Relaxed structures: Fm-3m Ag(111) on R-3m Ba3Nb2O8(0001)

13 cells of Ag(111) on 3 of Ba3Nb2O8(0001), with [3-41] along [10-10]; the film is strained by −0.1% and −0.1% in the plane and +0.2% along its normal. The learned potential PET-MAD placed the film on the substrate, for up to three pairs of terminations. DFT then relaxed up to 6 Å on each side of the interface, with the rest of the substrate held and the rest of the film rigid, and the same atoms of each slab alone.

The interface (Ag65Ba27Nb18O72), relaxed in r2SCAN+rVV10:
182
Lattice="0 10.4028 0 -9.0091 -5.2014 0 0 0 46.08" pbc="T T F"
Ba -6.009 -0.001 6.96
Ba -0.003 -0.001 6.96
Ba -3.006 5.2 6.96
O -3.414 0.047 7.538
O -6.417 5.249 7.538
O -0.411 5.249 7.538
O -7.261 -2.261 7.562
O -7.341 2.223 7.552
O -1.335 2.223 7.552
O -4.258 2.94 7.562
O -4.338 7.424 7.552
O -1.255 8.142 7.562
Nb -3.003 1.732 8.172
Nb -6.006 6.933 8.172
Nb 0 6.933 8.172
O -5.997 -0.011 9.395
O -9.001 5.19 9.395
O -2.994 5.19 9.395
Ba -3.01 -1.724 9.611
Ba -6.013 3.478 9.611
Ba -0.007 3.478 9.611
O -9.002 1.703 10.019
O -2.996 1.703 10.019
O -5.999 6.904 10.019
Nb -6.006 0 11.241
Nb 0 0 11.241
Nb -3.003 5.202 11.241
O -7.514 -0.871 11.856
O -4.498 -0.871 11.856
O -1.508 -0.871 11.856
O -6.006 1.741 11.856
O 0 1.741 11.856
O -7.501 4.331 11.856
O -4.511 4.331 11.856
O -1.495 4.331 11.856
O -3.003 6.943 11.856
Ba -6.006 -3.468 12.552
Ba -3.003 1.734 12.552
Ba 0 6.935 12.552
Ba -3.003 -1.734 13.947
Ba -6.006 3.468 13.947
Ba 0 3.468 13.947
O -7.501 -4.331 14.643
O -6.006 -1.741 14.643
O -7.514 0.871 14.643
O -4.498 0.871 14.643
O -1.508 0.871 14.643
O -3.003 3.46 14.643
O -4.511 6.072 14.643
O -1.495 6.072 14.643
O 0 8.662 14.643
Nb -6.006 0 15.268
Nb 0 0 15.268
Nb -3.003 5.201 15.268
O -3.003 -1.734 16.508
O -6.006 3.468 16.508
O 0 3.468 16.508
Ba -6.006 -3.468 16.808
Ba -3.003 1.734 16.808
Ba 0 6.935 16.808
O -6.006 0 17.108
O 0 0 17.108
O -3.003 5.201 17.108
Nb -3.003 -1.734 18.347
Nb -6.006 3.468 18.347
Nb 0 3.468 18.347
O -7.501 -2.604 18.972
O -4.511 -2.604 18.972
O -3.003 0.007 18.972
O -7.514 2.597 18.972
O -4.498 2.597 18.972
O -1.508 2.597 18.972
O -6.006 5.209 18.972
O 0 5.209 18.972
O -1.495 7.798 18.972
Ba -6.006 0 19.669
Ba 0 0 19.669
Ba -3.003 5.201 19.669
Ba -6.006 -3.468 21.063
Ba -3.003 1.734 21.063
Ba 0 6.935 21.063
O -7.501 -0.863 21.76
O -4.511 -0.863 21.76
O -1.495 -0.863 21.76
O -6.006 1.726 21.76
O 0 1.726 21.76
O -7.514 4.338 21.76
O -4.498 4.338 21.76
O -1.508 4.338 21.76
O -3.003 6.928 21.76
Nb -6.009 3.466 22.371
Nb -0.003 3.462 22.367
Nb -3.005 8.666 22.366
O -6.228 -3.22 23.66
O -3.243 2.04 23.672
O -0.107 7.391 23.665
Ba -5.848 -0.121 23.995
Ba -2.912 5.044 24.003
Ba -8.854 5.096 23.991
O -3.239 -1.639 24.193
O -0.225 3.525 24.196
O -6.179 3.598 24.207
Nb -5.999 -3.459 25.486
Nb -2.979 1.733 25.485
Nb -8.965 1.776 25.469
O -7.679 0.503 25.84
O -1.675 0.481 25.866
O -4.664 5.744 25.943
O -1.589 6.356 26.053
O -7.602 -4.05 26.182
O -5.628 -1.818 26.24
O -4.578 1.142 26.188
O -2.6 3.354 26.289
O -8.583 3.326 26.404
Ba -8.932 -1.702 26.6
Ba -5.904 3.475 26.616
Ba -2.95 8.645 26.593
Ag -8.714 2.668 29.487
Ag -3.16 4.236 29.54
Ag -8.016 5.464 29.539
Ag -6.644 0.649 29.579
Ag -3.875 1.433 29.559
Ag -5.236 6.239 29.582
Ag -7.317 -2.154 29.686
Ag -4.574 -1.358 29.675
Ag -1.779 -0.539 29.68
Ag -1.1 2.239 29.681
Ag -0.398 5.065 29.691
Ag -2.471 7.031 29.679
Ag -5.941 3.449 29.8
Ag -6.843 -3.787 31.964
Ag -8.93 -1.765 32.004
Ag -6.166 -0.96 31.995
Ag -3.382 -0.159 31.986
Ag -0.599 0.638 31.985
Ag -8.227 1.061 31.959
Ag -5.455 1.809 31.993
Ag -2.713 2.636 31.962
Ag -7.578 3.845 31.983
Ag -4.746 4.65 31.993
Ag -2.004 5.422 31.991
Ag -4.086 7.438 31.987
Ag -1.294 8.226 31.971
Ag -8.456 -3.385 34.323
Ag -5.684 -2.584 34.323
Ag -7.763 -0.584 34.323
Ag -4.991 0.216 34.323
Ag -2.219 1.017 34.323
Ag -7.07 2.217 34.323
Ag -4.298 3.017 34.323
Ag -1.526 3.817 34.323
Ag -6.377 5.018 34.323
Ag -3.605 5.818 34.323
Ag -0.833 6.618 34.323
Ag -2.912 8.619 34.323
Ag -0.14 9.419 34.323
Ag -7.298 -2.187 36.676
Ag -4.526 -1.387 36.676
Ag -1.754 -0.587 36.676
Ag -6.605 0.614 36.676
Ag -3.833 1.414 36.676
Ag -1.061 2.214 36.676
Ag -8.684 2.614 36.676
Ag -5.912 3.414 36.676
Ag -3.14 4.215 36.676
Ag -0.368 5.015 36.676
Ag -7.991 5.415 36.676
Ag -5.219 6.215 36.676
Ag -2.447 7.015 36.676
Ag -6.839 -3.786 39.038
Ag -8.918 -1.785 39.038
Ag -6.146 -0.985 39.038
Ag -3.374 -0.185 39.038
Ag -0.602 0.615 39.038
Ag -8.225 1.015 39.038
Ag -5.453 1.815 39.038
Ag -2.681 2.616 39.038
Ag -7.532 3.816 39.038
Ag -4.76 4.616 39.038
Ag -1.988 5.416 39.038
Ag -4.067 7.417 39.038
Ag -1.295 8.217 39.038

The strained slab of Fm-3m Ag(111) alone (Ag65), relaxed in r2SCAN+rVV10:
65
Lattice="0 10.4028 0 -9.0091 -5.2014 0 0 0 23.04" pbc="T T F"
Ag -7.322 -2.17 6.808
Ag -4.551 -1.367 6.808
Ag -1.778 -0.57 6.808
Ag -6.631 0.631 6.808
Ag -3.858 1.431 6.808
Ag -1.088 2.232 6.808
Ag -8.71 2.633 6.808
Ag -5.937 3.433 6.811
Ag -3.166 4.232 6.808
Ag -0.393 5.033 6.807
Ag -8.016 5.434 6.807
Ag -5.243 6.234 6.807
Ag -2.473 7.033 6.806
Ag -6.86 -3.771 9.168
Ag -8.94 -1.768 9.172
Ag -6.17 -0.968 9.172
Ag -3.394 -0.167 9.171
Ag -0.623 0.633 9.172
Ag -8.246 1.035 9.169
Ag -5.474 1.831 9.172
Ag -2.706 2.633 9.169
Ag -7.557 3.833 9.171
Ag -4.781 4.635 9.171
Ag -2.01 5.431 9.172
Ag -4.091 7.436 9.17
Ag -1.318 8.232 9.17
Ag -8.481 -3.369 11.519
Ag -5.709 -2.568 11.519
Ag -7.788 -0.568 11.519
Ag -5.016 0.232 11.519
Ag -2.244 1.032 11.519
Ag -7.095 2.233 11.519
Ag -4.323 3.033 11.519
Ag -1.551 3.833 11.519
Ag -6.402 5.034 11.519
Ag -3.63 5.834 11.519
Ag -0.858 6.634 11.519
Ag -2.937 8.634 11.519
Ag -0.165 9.435 11.519
Ag -7.323 -2.171 13.872
Ag -4.551 -1.371 13.872
Ag -1.779 -0.571 13.872
Ag -6.63 0.63 13.872
Ag -3.858 1.43 13.872
Ag -1.086 2.23 13.872
Ag -8.709 2.63 13.872
Ag -5.937 3.43 13.872
Ag -3.165 4.231 13.872
Ag -0.393 5.031 13.872
Ag -8.016 5.431 13.872
Ag -5.244 6.231 13.872
Ag -2.472 7.031 13.872
Ag -6.864 -3.77 16.234
Ag -8.943 -1.77 16.234
Ag -6.171 -0.969 16.234
Ag -3.399 -0.169 16.234
Ag -0.627 0.631 16.234
Ag -8.25 1.031 16.234
Ag -5.478 1.831 16.234
Ag -2.706 2.632 16.234
Ag -7.557 3.832 16.234
Ag -4.785 4.632 16.234
Ag -2.013 5.432 16.234
Ag -4.092 7.433 16.234
Ag -1.32 8.233 16.234
